Relaxed point defects in PbSe (Cmcm)

Each is one defect in a periodic cell, named by the atoms that it adds and removes. Nearby atoms may have rearranged, and its site needn't be the most stable one. Unless it was free, the lattice is the bulk crystal's, which may come from another functional.

Tl in place of one Pb atom (Pb47Se48Tl, charge -1), relaxed in r2SCAN+rVV10:
96
Lattice="10.6941 -5.9955 -8.862 10.6941 -5.9955 8.862 -4.2776 -11.9911 -8.862" pbc="T T T"
Se 4.22 -16.336 -14.339
Se 8.617 -16.327 -14.329
Pb 6.415 -16.451 -12.208
Pb 10.681 -16.439 -12.194
Se 2.124 -13.629 -12.168
Se 6.411 -13.64 -12.183
Se 14.917 -22.338 -10.038
Pb 10.69 -19.519 -9.979
Se 4.28 -16.331 -9.973
Se 8.552 -16.332 -9.973
Pb 0 -13.519 -9.971
Pb 4.271 -13.524 -9.969
Pb 8.558 -13.527 -9.975
Se 6.413 -10.345 -9.978
Se 10.684 -10.313 -9.97
Se 12.862 -16.326 -9.944
Tl 17.117 -22.634 -7.755
Pb 10.699 -16.454 -7.758
Pb 15.003 -16.462 -7.758
Pb 6.417 -16.446 -7.758
Pb -0.035 -10.454 -7.752
Pb 4.272 -10.45 -7.756
Pb 8.551 -10.474 -7.758
Pb 12.834 -10.472 -7.758
Se 12.831 -19.643 -7.748
Se 2.134 -13.634 -7.747
Se 6.412 -13.637 -7.749
Se 10.684 -13.643 -7.749
Se 8.529 -7.674 -7.75
Se 4.27 -7.641 -7.748
Pb 15.008 -19.541 -5.574
Se 12.859 -16.328 -5.573
Se 14.952 -10.331 -5.56
Pb -2.178 -7.542 -5.565
Pb 10.688 -7.502 -5.572
Pb 10.69 -19.518 -5.523
Se 4.282 -16.333 -5.544
Se 8.553 -16.335 -5.546
Se 17.126 -16.307 -5.528
Pb -0.001 -13.523 -5.528
Pb 4.274 -13.527 -5.532
Pb 8.558 -13.53 -5.528
Pb 12.826 -13.525 -5.537
Se 2.136 -10.336 -5.547
Se 6.413 -10.346 -5.54
Se 10.683 -10.318 -5.545
Pb 2.122 -7.528 -5.526
Pb 6.407 -7.54 -5.528
Pb 6.417 -16.456 -3.309
Pb 14.963 -16.458 -3.336
Pb 10.681 -16.441 -3.319
Pb 19.262 -16.445 -3.322
Se 2.126 -13.634 -3.326
Se 6.415 -13.645 -3.314
Se 10.701 -13.626 -3.331
Se 14.96 -13.645 -3.313
Pb 4.272 -10.462 -3.315
Pb 8.567 -10.452 -3.328
Pb 17.127 -10.455 -3.312
Pb 12.821 -10.448 -3.335
Se 4.267 -7.65 -3.321
Se 0.007 -7.629 -3.301
Se 8.559 -7.642 -3.325
Se 12.819 -7.639 -3.32
Pb 2.127 -4.451 -3.314
Pb 6.43 -4.454 -3.34
Se 8.616 -16.336 -1.182
Se 12.83 -16.332 -1.107
Pb 4.313 -13.552 -1.067
Pb 8.519 -13.547 -1.071
Pb 12.814 -13.525 -1.109
Pb 17.102 -13.536 -1.11
Se 6.431 -10.313 -1.125
Se 10.691 -10.337 -1.112
Se 14.968 -10.337 -1.11
Pb 2.133 -7.526 -1.101
Pb 6.418 -7.506 -1.108
Pb 10.687 -7.532 -1.105
Se 4.256 -4.334 -1.09
Pb -0.002 -1.503 -1.064
Se 6.418 -13.583 1.117
Se 10.68 -13.644 1.116
Pb 8.531 -10.464 1.106
Pb 17.134 -10.462 1.106
Pb 12.833 -10.446 1.104
Se 4.303 -7.644 1.115
Se 8.552 -7.648 1.113
Se 12.827 -7.638 1.114
Pb 6.411 -4.455 1.104
Se 2.129 -1.673 1.117
Se 10.693 -10.338 3.319
Se 14.967 -10.336 3.316
Pb 6.419 -7.504 3.332
Pb 10.688 -7.533 3.328
Se 12.821 -7.638 5.547
Se 8.562 -7.64 5.554

As in place of one Se atom (AsPb24Se23, charge +1), relaxed in r2SCAN+rVV10:
48
Lattice="0 -11.9911 0 -6.4165 -5.9955 8.862 -6.4165 -5.9955 -8.862" pbc="T T T"
Pb -6.108 -16.832 -7.995
As -6.842 -14.155 -7.328
Se -8.155 -15.804 -5.986
Pb -4.501 -13.6 -5.605
Se -6.438 -10.37 -5.609
Se -4.265 -4.423 -5.579
Pb -6.312 -7.561 -5.508
Pb -8.767 -13.033 -5.336
Pb -6.419 -16.38 -3.408
Pb -4.221 -10.484 -3.352
Se -6.442 -13.57 -3.286
Pb -8.398 -10.262 -3.28
Se -4.264 -7.663 -3.28
Se -8.605 -19.465 -3.239
Se -10.59 -10.352 -1.218
Se -2.143 -10.426 -1.163
Se -4.327 -4.347 -1.194
Pb -10.607 -19.552 -1.124
Se -8.582 -16.343 -1.133
Pb -8.586 -13.536 -1.098
Pb -4.317 -13.504 -1.091
Se -6.365 -10.272 -1.116
Pb -6.361 -7.438 -1.048
Pb -2.082 -7.615 -0.929
Se -8.561 -19.642 1.138
Pb -10.63 -16.467 1.126
Pb -6.424 -16.444 1.092
Se -6.422 -13.636 1.134
Se -2.152 -13.613 1.144
Pb -8.447 -10.456 1.091
Pb -4.188 -10.364 1.091
Pb -2.222 -4.406 1.061
Se -10.685 -13.654 1.153
Se -4.3 -7.558 1.168
Se -8.538 -16.342 3.302
Pb -4.354 -13.514 3.317
Se -6.395 -10.356 3.297
Se -4.274 -4.343 3.29
Pb -8.55 -13.527 3.358
Pb -6.522 -7.544 3.374
Pb -6.403 -16.455 5.527
Pb -8.605 -10.547 5.496
Se -8.599 -19.721 5.562
Se -6.384 -13.655 5.582
Pb -4.366 -10.455 5.589
Se -4.343 -7.664 5.625
Se -6.369 -10.506 7.692
Pb -6.584 -7.693 7.705

As in place of one Se atom (AsPb24Se23, atomic moments summing to 0.6 μB), relaxed in r2SCAN+rVV10:
48
Lattice="0 -11.9911 0 -6.4165 -5.9955 8.862 -6.4165 -5.9955 -8.862" pbc="T T T"
Pb -6.414 -16.27 -7.735
As -6.416 -13.416 -7.722
Se -8.555 -16.404 -5.595
Pb -8.523 -13.62 -5.586
Pb -4.308 -13.555 -5.566
Se -6.442 -10.34 -5.575
Pb -6.398 -7.517 -5.567
Se -4.276 -4.372 -5.56
Pb -8.574 -10.483 -3.366
Pb -4.26 -10.476 -3.365
Se -8.58 -19.643 -3.267
Pb -6.408 -16.464 -3.328
Se -6.43 -13.655 -3.287
Se -4.295 -7.665 -3.302
Se -10.693 -10.407 -1.153
Se -2.146 -10.37 -1.164
Se -4.284 -4.362 -1.156
Pb -10.683 -19.597 -1.085
Se -8.567 -16.359 -1.14
Pb -8.556 -13.545 -1.081
Pb -4.273 -13.544 -1.093
Se -6.423 -10.369 -1.149
Pb -6.422 -7.565 -1.109
Pb -2.149 -7.56 -1.066
Se -8.557 -19.646 1.134
Pb -10.724 -16.469 1.063
Pb -6.409 -16.445 1.084
Se -2.127 -13.651 1.133
Se -6.417 -13.638 1.149
Pb -8.551 -10.473 1.085
Pb -4.289 -10.473 1.06
Se -4.272 -7.651 1.148
Pb -2.091 -4.481 1.065
Se -10.698 -13.641 1.162
Se -8.558 -16.344 3.276
Pb -4.284 -13.528 3.333
Se -6.417 -10.349 3.286
Se -4.258 -4.354 3.262
Pb -8.568 -13.534 3.352
Pb -6.424 -7.545 3.351
Pb -6.411 -16.445 5.488
Pb -8.538 -10.416 5.537
Pb -4.271 -10.415 5.531
Se -4.244 -7.591 5.55
Se -8.536 -19.599 5.595
Se -6.4 -13.638 5.573
Se -6.387 -10.252 7.684
Pb -6.424 -7.43 7.817
